Relaxed surfaces of MnTi2O5 (C2/c)

Miller indices refer to the conventional cell with roughly a = 10.2 Å, b = 5.1 Å, c = 7.2 Å, beta = 112.0°. A slab's termination, or an adsorbate's site, needn't be the most stable one. Unless it was free, the lattice is the bulk crystal's, which may come from another functional.

A (110) slab (6 Mn, 30 O and 12 Ti atoms), relaxed in r2SCAN:
48
Lattice="5.6521 0 0 -2.1613 6.723 0 0 0 27.9634" pbc="T T F"
O 2.451 0.198 6.963
O 1.154 3.546 7.412
Ti 2.195 1.935 7.687
Ti 0.601 5.31 7.841
O 3.798 2.439 7.881
O -0.993 5.15 8.617
O 1.685 5.664 9.321
O 1.679 1.293 9.449
Mn -1.047 3.319 9.442
Mn -2.115 6.636 9.448
O 4.569 1.485 10.424
O 2.813 3.533 10.666
Ti 2.647 1.641 10.994
O -0.108 4.169 11.139
Ti 1.518 4.983 11.12
O 3.517 6 11.459
O 1.021 6.677 11.919
Ti 5.17 1.002 12.242
O 1.187 1.745 12.257
Ti 4.026 4.333 12.379
O 3.893 2.413 12.726
O 2.144 4.445 12.973
O -0.756 4.82 13.899
Mn 2.132 2.577 13.982
Mn 1.052 5.939 13.982
O 5.021 0.334 14.064
O 2.121 0.71 14.99
O 0.372 2.741 15.237
Ti 0.239 0.822 15.584
O 3.078 3.41 15.707
Ti -0.905 4.153 15.721
O 1.082 5.2 16.044
O -1.413 5.878 16.505
Ti 2.747 0.172 16.843
O 4.373 0.985 16.824
Ti 1.618 3.513 16.969
O 1.451 1.621 17.298
O -0.304 3.67 17.539
Mn -0.34 1.835 18.521
O 2.586 3.862 18.515
Mn -1.434 5.242 18.516
O 0.418 6.214 18.642
O 5.258 0.005 19.347
O 0.466 2.715 20.082
Ti 1.503 6.567 20.123
Ti 2.07 3.22 20.277
O 3.111 1.608 20.551
O 1.814 4.957 21

A (11-2) slab (8 Mn, 40 O and 16 Ti atoms), relaxed in r2SCAN:
64
Lattice="5.6521 0 0 -1.3871 10.5166 0 0 0 28.4031" pbc="T T F"
O 3.516 1.754 8.266
O 4.945 4.459 8.801
O 2.05 5.271 8.997
Mn 3.232 3.622 9.276
Ti 0.215 5.792 9.35
O 1.331 7.644 9.368
O 4.344 7.123 9.453
Ti 3.467 0.773 9.637
O 1.675 0.282 9.778
Mn -0.232 8.824 9.822
Ti 2.706 6.655 10.105
O 3.492 10.118 10.207
Ti 0.465 1.432 10.653
O 4.321 2.109 10.689
O 1.463 2.943 10.678
O 0.605 5.734 11.177
O 3.207 5.13 11.418
O 2.572 7.883 11.762
O -0.338 8.875 11.922
Ti 3.439 9.384 12.088
Ti 1.274 4.195 12.182
O 0.408 0.828 12.351
O 3.314 0.087 12.533
Mn 0.784 7.195 12.707
Mn 4.23 2.015 12.839
O -0.382 3.841 12.861
O 2.54 3.177 13.206
Ti 3.745 5.028 13.183
Ti 0.346 10.171 13.336
O 1.861 5.615 13.524
O 4.58 6.622 13.656
O 3.938 9.4 14.034
O 0.824 8.653 14.369
O 1.569 0.915 14.747
O 4.288 1.921 14.879
Ti 4.416 7.882 15.068
Ti 2.403 2.509 15.22
O 3.609 4.359 15.197
O 0.879 3.696 15.543
Mn 1.918 5.522 15.564
Mn 5.365 0.342 15.696
O 2.835 7.45 15.87
O 0.088 6.709 16.052
Ti 4.875 3.341 16.221
Ti 1.323 8.669 16.315
O -0.553 9.178 16.482
O 2.19 10.171 16.641
O 2.942 2.406 16.985
O -0.109 1.802 17.226
O 4.686 4.594 17.725
O 1.828 5.428 17.715
Ti 0.032 6.105 17.75
O 1.269 7.935 18.196
Ti 3.443 0.882 18.298
O 4.473 7.255 18.625
Mn -0.658 9.23 18.581
Ti 2.681 6.764 18.766
O 1.805 0.414 18.95
O 3.431 10.409 19.035
Ti 0.282 1.745 19.053
Mn 2.917 3.915 19.127
O 4.099 2.266 19.407
O 1.204 3.077 19.602
O 2.632 5.783 20.137

A (001) slab (8 Mn, 40 O and 16 Ti atoms), relaxed in r2SCAN with the first 24 atoms held:
64
Lattice="5.2507 0 0 0 10.0107 0 0 0 27.9534" pbc="T T F"
O 4.323 1.559 12.143
O 1.697 6.564 12.143
Ti 2.557 0.806 12.49
Ti 5.182 5.812 12.49
O 3.799 4.395 12.689
O 1.174 9.401 12.689
Ti 5.182 2.979 12.887
Ti 2.557 7.984 12.887
O 1.697 2.226 13.234
O 4.323 7.232 13.234
O 0.736 4.792 13.977
O 3.361 9.798 13.977
Mn 2.625 3.785 14.345
Mn 0 8.79 14.345
O 4.515 2.778 14.714
O 1.889 7.783 14.714
O 0.928 0.338 15.456
O 3.553 5.344 15.456
Ti 0.069 4.591 15.804
Ti 2.694 9.597 15.804
O 1.452 3.175 16.002
O 4.077 8.18 16.002
Ti 0.069 1.758 16.2
Ti 2.694 6.764 16.2
O 3.784 2.287 7.341
Mn 0.137 1.233 7.83
O 4.672 5.553 8.125
Mn 2.818 6.049 8.129
O 1.873 0.403 8.171
O 1.076 2.961 8.629
O 3.556 7.899 8.699
Ti 2.861 2.069 8.784
O 4.146 0.633 9.362
O 1.447 5.743 9.41
Ti 5.147 7.05 9.371
Ti 0.076 4.214 9.453
Ti 2.636 9.374 9.561
O 3.607 3.57 9.784
O 0.926 8.483 9.818
O 1.919 0.973 10.704
O 4.402 6.132 10.735
Mn 0.014 0.016 11.039
Mn 2.585 4.886 11.089
O 0.684 4.04 11.326
O 3.367 8.974 11.392
O 3.568 0.967 16.538
O 0.945 6.03 16.593
O 4.558 3.564 17.285
O 1.896 8.512 17.373
Mn 5.235 7.713 17.627
Mn 2.65 2.571 17.712
O 0.877 1.393 17.916
O 3.532 6.472 17.942
O 1.676 4.152 18.808
O 4.378 9.015 19.069
O 3.906 1.907 19.161
Ti 2.616 8.474 19.174
Ti 5.182 3.355 19.292
Ti 2.83 5.458 19.329
Ti 0.146 0.713 19.475
O 1.655 9.672 19.986
O 4.271 4.696 20.109
O 2.14 6.932 20.103
O 0.685 2.174 20.458

A (31-3) slab (12 Mn, 60 O and 24 Ti atoms, net moment 0.1 μB), relaxed in r2SCAN with the first 37 atoms held:
96
Lattice="9.332 0 0 4.0603 9.205 0 0 0 26.6172" pbc="T T F"
O 0.707 0.388 11.108
Ti 8.145 0.855 11.092
Ti 2.194 1.435 11.123
O 3.846 2.983 11.157
O 11.42 5.277 11.405
Mn 9.801 3.909 11.587
O 8.182 2.542 11.77
O 6.424 4.836 12.018
Ti 8.076 6.384 12.052
Ti 11.456 6.964 12.083
O 9.562 7.431 12.067
O 3.42 0.663 12.463
O 4.051 7.136 12.548
Mn 5.555 0.284 12.601
O 1.787 2.637 12.655
O 11.75 9.111 12.739
O 5.608 2.343 13.135
Ti 3.714 2.81 13.119
Ti 7.095 3.39 13.15
O 8.746 4.938 13.185
O 6.989 7.232 13.432
Mn 5.369 5.864 13.615
O 3.75 4.497 13.797
O 11.324 6.791 14.045
O 1.071 0.181 14.095
Ti 12.976 8.338 14.08
Ti 7.025 8.919 14.111
O 8.32 2.618 14.49
Mn 1.123 2.239 14.629
O 8.952 9.091 14.575
O 6.687 4.592 14.682
O 3.258 1.86 14.767
Ti 8.614 4.764 15.147
O 10.508 4.297 15.163
Ti 2.663 5.345 15.177
O 4.315 6.892 15.212
O 11.889 9.186 15.46
O 1.331 1.581 7.221
Mn 0.254 0.021 7.595
O 11.949 8.265 7.616
O 8.948 3.65 7.837
O 6.229 1.269 7.897
Ti 1.525 3.028 8.172
Ti 7.564 2.48 8.333
O 3.44 3.198 8.533
O 7.231 6.021 8.532
Mn 9.222 5.645 8.612
O 5.595 8.127 8.574
O 11.106 5.048 8.688
O 9.207 7.771 8.686
Ti 10.799 8.769 8.809
O 8.472 1.174 9.185
Ti 7.272 7.995 9.157
O 6.472 3.436 9.431
Mn 4.849 1.946 9.513
O 3.312 0.57 9.809
Ti 3.125 4.485 9.872
O 4.633 5.57 9.895
O 1.372 2.798 10.036
Ti 6.506 5.183 9.99
Mn 4.614 7.598 10.434
O 11.879 7.932 10.409
O 6.287 0.775 10.594
O 8.538 5.248 10.586
O 6.804 7.182 10.786
Mn 10.232 7.805 15.524
O 8.624 6.43 15.931
Ti 7.734 1.676 16.005
O 5.939 2.18 16.014
Ti 4.407 1.163 16.108
O 6.943 8.712 16.169
O 3.948 4.594 16.481
O 9.927 1.767 16.641
O 11.518 6.539 16.668
Mn 6.126 4.171 16.786
O 8.227 3.814 16.895
Ti 7.515 7.278 17.246
O 9.452 8.942 17.212
Ti 4.117 6.646 17.251
O 6.057 6.241 17.362
O 3.419 1.906 17.52
Mn 1.883 0.52 17.851
O 7.668 1.534 17.934
Ti 9.421 2.804 18.03
O 4.131 8.357 18.015
Ti 3.642 3.763 18.132
O 10.853 3.835 18.477
Mn 10.81 5.836 18.462
O 5.262 3.594 18.607
O 9.077 6.729 18.616
O 3.472 5.698 18.734
O 7.357 8.547 18.798
Ti 9.236 8.498 18.938
Ti 8.337 0.29 19.02
O 9.655 1.485 19.461
O 10.861 8.833 19.829

A (11-2) slab (8 Mn, 40 O and 16 Ti atoms), relaxed in r2SCAN:
64
Lattice="5.6521 0 0 -1.3871 10.5166 0 0 0 26.0793" pbc="T T F"
O 2.983 4.544 7.447
O 2.723 7.728 7.824
O -0.126 8.608 7.913
O 0.572 0.487 8.246
Ti 3.686 9.087 8.251
O 2.199 10.443 8.306
O -0.261 3.637 8.412
Ti 1.638 3.905 8.411
Mn 4.664 1.67 8.672
Mn 1.088 7.076 8.686
Ti 0.541 10.03 8.965
Ti 4.049 4.762 9.11
O 2.715 2.643 9.155
O -0.772 6.322 9.46
O 1.991 5.294 9.562
O 4.057 9.045 10.072
O 1.015 8.402 10.294
O 1.805 0.56 10.703
O 4.567 1.614 10.761
Ti 2.655 2.074 11.046
O 3.958 4.117 10.961
Ti -0.923 7.501 11.07
O 1.175 3.323 11.41
Mn 2.163 5.226 11.63
Mn 4.253 10.495 11.59
O 3.075 7.117 11.71
O 0.378 6.447 12.033
Ti 5.159 3.015 12.052
Ti 1.571 8.317 12.109
O -0.326 8.883 12.405
O 2.444 9.878 12.558
O 3.208 2.184 12.88
O 0.005 1.427 13.199
O 5.034 4.249 13.522
O 2.152 5.245 13.674
Ti 3.707 0.596 14.027
Ti 0.255 5.81 13.97
O 1.448 7.68 14.046
O 4.403 7.01 14.369
Mn -0.337 8.901 14.449
Mn 3.225 3.632 14.489
O 2.038 0.288 14.669
Ti 0.558 1.537 15.033
Ti 2.749 6.626 15.009
O 3.52 10.01 15.118
O 4.298 1.997 15.318
O 1.408 3.05 15.377
O 0.811 5.725 15.786
O 3.422 5.083 16.007
O -0.165 8.834 16.517
O 2.598 7.805 16.62
O 0.498 0.967 16.924
Ti 3.43 9.365 16.969
Ti 1.285 4.097 17.114
Mn 4.201 1.941 17.407
Mn 0.738 7.051 17.393
Ti 0.188 10.223 17.668
O 2.087 10.491 17.667
O 2.642 3.124 17.834
O -0.373 3.684 17.773
Ti 3.792 5.04 17.828
O 1.952 5.519 18.167
O 4.755 6.399 18.255
O -1.157 9.583 18.632

A (310) slab (8 Mn, 40 O and 16 Ti atoms), relaxed in r2SCAN:
64
Lattice="7.0618 0 0 1.7299 9.1702 0 0 0 24.9895" pbc="T T F"
O 1.297 6.514 7.433
O 1.304 1.704 7.467
O 5.966 0.174 7.722
O 4.479 2.514 7.881
O 6.775 3.767 7.909
Ti 6.571 1.918 8.12
Ti 2.87 1.787 8.353
Mn 1.386 4.759 8.36
Mn 5.038 4.483 8.522
Ti 7.752 7.72 8.506
O 5.915 6.76 8.644
O 3.439 5.646 9.021
Ti 4.239 7.448 9.024
O 3.061 0.119 9.08
O 2.396 7.951 9.526
O 2.279 3.054 9.6
O 6.595 1.832 9.979
O 8.056 5.743 10.208
O 5.69 4.539 10.555
O 7.009 8.147 10.583
O 4.521 7.144 10.839
Ti 2.693 6.133 10.854
Ti 6.413 6.391 10.909
Mn 7.059 0.004 11.092
Mn 3.59 0.064 11.154
O 4.242 2.074 11.414
Ti 2.402 2.83 11.421
Ti 5.998 2.982 11.392
O 1.764 1.024 11.704
O 3.035 4.645 11.816
O 0.681 3.333 12.199
O 2.256 7.373 12.266
O 6.535 6.307 12.724
O 6.381 1.177 12.791
O 5.757 9.035 13.173
O 5.297 3.486 13.286
Ti 1.064 1.527 13.597
Ti 4.66 1.68 13.568
O 2.82 2.436 13.575
Mn 3.472 4.446 13.835
Mn 7.065 4.506 13.897
Ti 2.379 7.289 14.08
Ti 6.098 7.547 14.135
O 4.27 6.536 14.151
O 1.783 5.533 14.406
O 3.102 9.141 14.435
O 7.797 7.937 14.782
O 7.529 2.678 15.01
O 4.783 1.455 15.39
O 6.396 5.729 15.464
O 4 4.391 15.909
Ti 4.553 6.232 15.966
O 5.353 8.033 15.969
O 2.876 6.92 16.346
Mn 2.024 0.027 16.468
Ti 8.102 5.96 16.484
Ti 4.192 2.723 16.637
Mn 7.405 8.921 16.629
Ti 0.491 2.591 16.87
O 0.287 0.743 17.08
O 2.583 1.996 17.108
O 1.096 4.336 17.268
O 5.758 2.805 17.523
O 7.494 7.166 17.557

A (011) slab (10 Mn, 50 O and 20 Ti atoms), relaxed in r2SCAN:
80
Lattice="8.8 0 0 2.7764 9.618 0 0 0 26.3504" pbc="T T F"
O 3.258 8.793 7.234
O 9.128 8.121 7.357
Ti 10.674 7.776 7.964
Ti 0.444 0.558 8.447
O 8.718 2.253 8.353
O 3.484 2.538 8.928
O 1.799 6.099 8.877
Mn 8.432 9.062 9.005
O 6.463 9.209 8.99
Mn 2.878 4.378 9.09
O 10.637 9.206 9.262
O 6.428 3.466 9.473
O 5.635 6.476 9.64
O 1.58 0.389 9.881
Ti 8.05 3.142 9.907
Ti 3.517 1.21 10.024
Ti 5.352 8.091 10.12
O 1.228 3.895 10.281
Ti 9.383 5.906 10.434
O 8.591 7.591 10.489
O 5.33 0.826 10.681
Mn 5.748 4.834 10.783
O 3.618 4.818 10.997
O 7.898 4.954 10.962
O 3.643 7.703 11.117
O 7.862 1.817 11.176
Mn 11.522 9.551 11.265
O 6.214 8.711 11.634
O 2.874 2.011 11.699
Ti 2.264 3.693 11.918
O 10.281 5.892 12.012
Ti 8.086 8.487 12.138
Ti 6.26 1.603 12.199
Ti 3.466 6.343 12.306
O 5.616 3.278 12.444
O 9.89 9.01 12.437
O 5.239 6.047 12.858
O 0.725 0.389 13.132
O 9.497 3.406 13.054
Mn 2.834 0.452 13.175
O 4.942 0.516 13.219
Mn 8.622 5.261 13.175
O 7.746 7.116 13.297
O 3.204 4.475 13.492
O 7.354 1.512 13.913
O 2.827 7.245 13.906
Ti 4.977 4.179 14.044
Ti 9.158 2.035 14.212
Ti 10.983 8.919 14.152
O 6.963 4.63 14.339
Ti 6.18 6.83 14.433
O 2.23 1.811 14.717
O 5.57 8.512 14.651
Mn 5.722 0.971 15.085
O 4.8 2.819 15.234
O 9.381 8.705 15.175
O 9.345 5.568 15.389
O 4.826 5.704 15.353
Mn 2.695 5.688 15.568
O 0.337 0.078 15.669
O 8.653 2.932 15.861
Ti 7.86 4.617 15.916
O 7.215 6.627 16.069
Ti 3.091 2.431 16.231
Ti 4.926 9.312 16.327
Ti 9.193 7.38 16.443
O 4.087 0.515 16.47
O 2.808 4.046 16.711
O 10.816 7.056 16.877
O 6.606 1.316 17.088
Mn 8.812 1.46 17.346
Mn 5.565 6.145 17.26
O 1.981 1.314 17.361
O 4.959 7.985 17.422
O 6.645 4.423 17.473
Ti 5.223 0.347 17.903
O 8.526 8.269 17.998
Ti 6.569 2.747 18.387
O 8.115 2.401 18.994
O 5.185 1.729 19.117

A (11-1) slab (12 Mn, 60 O and 24 Ti atoms), relaxed in r2SCAN:
96
Lattice="7.5752 0 0 -1.5695 11.1946 0 0 0 27.0432" pbc="T T F"
O 0.059 7.905 7.403
Mn 3.946 10.453 7.545
O 7.081 0.732 7.653
O 4.591 0.976 7.971
O 6.503 3.707 8.067
O 5.544 9.523 8.138
O 5.233 6.177 8.257
Ti 6.209 7.806 8.311
Ti 6.111 2.033 8.57
O 2.43 6.711 8.695
O 2.104 0.919 9.024
Mn 1.255 8.212 9.144
O 2.717 9.787 9.156
Ti -1.264 11.026 9.189
O 3.415 4.049 9.293
Ti 6.665 5.13 9.26
Mn 1.657 2.868 9.393
Ti 3.69 5.966 9.527
Ti 3.733 0.424 9.568
O -0.094 1.757 9.82
O -0.431 6.983 9.76
O 0.015 9.82 9.968
O 0.675 4.507 10.067
O 4.894 1.978 10.262
O 4.928 10.664 10.427
O 4.414 7.692 10.47
O 5.514 4.927 10.611
Ti 4.072 3.537 10.998
Ti 3.556 9.222 10.955
O 3.001 5.336 11.441
O 2.2 11.006 11.405
O 2.439 2.749 11.466
O 1.853 8.431 11.467
Mn 6.788 1.145 11.629
Mn 6.115 6.893 11.564
Ti 0.461 10.128 11.783
Ti 1.213 4.634 11.883
O 1.181 0.506 12.277
O -0.036 3.147 12.407
O 0.412 6.181 12.377
O -0.76 8.762 12.364
O 4.157 9.45 12.804
O 4.772 3.717 12.852
Ti 1.748 2.11 13.23
Ti 1.114 7.759 13.23
O 5.983 1.17 13.445
O 5.241 6.807 13.41
Mn 3.64 5.436 13.522
Mn 2.855 11.033 13.522
O 2.038 4.065 13.634
O 1.296 9.702 13.598
Ti 6.165 3.113 13.813
Ti 5.531 8.762 13.813
O 3.122 1.421 14.239
O 2.507 7.155 14.191
O -0.26 7.724 14.636
O 0.464 2.11 14.679
O 6.867 4.691 14.666
O 6.098 10.365 14.766
Ti 6.066 6.238 15.16
Ti 6.818 0.743 15.26
Mn 0.491 9.726 15.414
Mn 1.164 3.979 15.479
O 5.426 2.441 15.576
O 4.278 5.536 15.602
O 4.84 8.123 15.577
O 3.51 11.061 15.638
Ti 3.207 7.335 16.046
Ti 3.723 1.65 16.089
O 1.765 5.945 16.432
O 2.351 0.208 16.616
O 2.865 3.18 16.573
O 2.385 8.894 16.781
O 6.604 6.365 16.977
O 7.264 1.052 17.075
O -0.202 9.115 17.223
O 0.135 3.888 17.283
Ti 3.589 4.906 17.516
Ti 3.546 10.448 17.475
Mn 5.622 8.003 17.65
Ti 0.614 5.742 17.783
O 3.864 6.822 17.75
O 4.562 1.085 17.888
Mn 6.024 2.66 17.899
Ti -0.601 11.041 17.854
O 5.175 9.952 18.019
O 4.849 4.161 18.348
Ti 1.168 8.838 18.473
Ti 1.071 3.065 18.732
O 2.046 4.695 18.786
O 1.735 1.349 18.905
O 0.776 7.165 18.976
O 2.688 9.895 19.073
O 0.198 10.14 19.39
Mn 3.333 0.419 19.498
O -0.355 2.967 19.64

A (310) slab (8 Mn, 40 O and 16 Ti atoms), relaxed in r2SCAN:
64
Lattice="7.0618 0 0 1.7299 9.1702 0 0 0 25.9254" pbc="T T F"
O 3.818 3.126 7.369
O 2.99 6.34 7.992
O 7.614 4.788 8.369
O 6.268 7.164 8.366
O 8.579 8.462 8.461
Ti 8.29 6.594 8.624
Ti 4.631 6.368 8.79
Mn 5.05 0.018 8.949
Ti 4.118 2.986 8.957
Mn 1.468 0.061 9.125
O 6.033 2.217 9.12
O 3.351 1.056 9.407
Ti 7.553 3.345 9.375
O 4.802 4.779 9.587
O 2.37 3.391 9.96
O 4.076 7.609 10.102
O 1.29 6.477 10.469
O 0.969 1.357 10.627
O 7.42 9.152 11.016
O 6.987 3.746 11.088
Ti 2.812 1.743 11.254
Ti 6.303 1.754 11.396
O 4.555 2.533 11.353
Mn 1.783 4.685 11.602
Mn 5.154 4.584 11.652
O 5.976 6.668 11.91
Ti 4.205 7.538 11.939
Ti 7.728 7.586 11.893
O 3.019 0.177 12.229
O 3.496 5.677 12.223
O 2.419 7.973 12.649
O 2.241 2.921 12.728
O 6.551 1.74 13.198
O 8.103 5.858 13.276
O 5.773 4.484 13.696
O 7.026 8.154 13.703
Ti 2.793 6.244 14.032
Ti 6.316 6.293 13.986
O 4.546 7.163 14.015
Mn 3.637 0.076 14.273
Mn 8.739 9.146 14.324
Ti 2.488 2.907 14.529
O 4.237 2.128 14.572
Ti 5.98 2.918 14.672
O 1.805 0.914 14.837
O 3.101 4.679 14.909
O 0.761 3.303 15.299
O 2.17 7.353 15.456
O 6.446 6.221 15.823
O 6.422 1.269 15.966
O 5.719 9.052 16.338
O 5.44 3.604 16.518
Ti 1.239 1.315 16.551
O 2.758 2.444 16.805
Mn 7.324 4.599 16.8
Ti 4.674 1.674 16.968
Mn 3.741 4.642 16.977
Ti 5.89 7.463 17.136
Ti 2.231 7.237 17.301
O 1.943 5.369 17.464
O 4.254 6.667 17.56
O 2.908 9.043 17.556
O 7.531 7.491 17.933
O 4.974 1.534 18.557
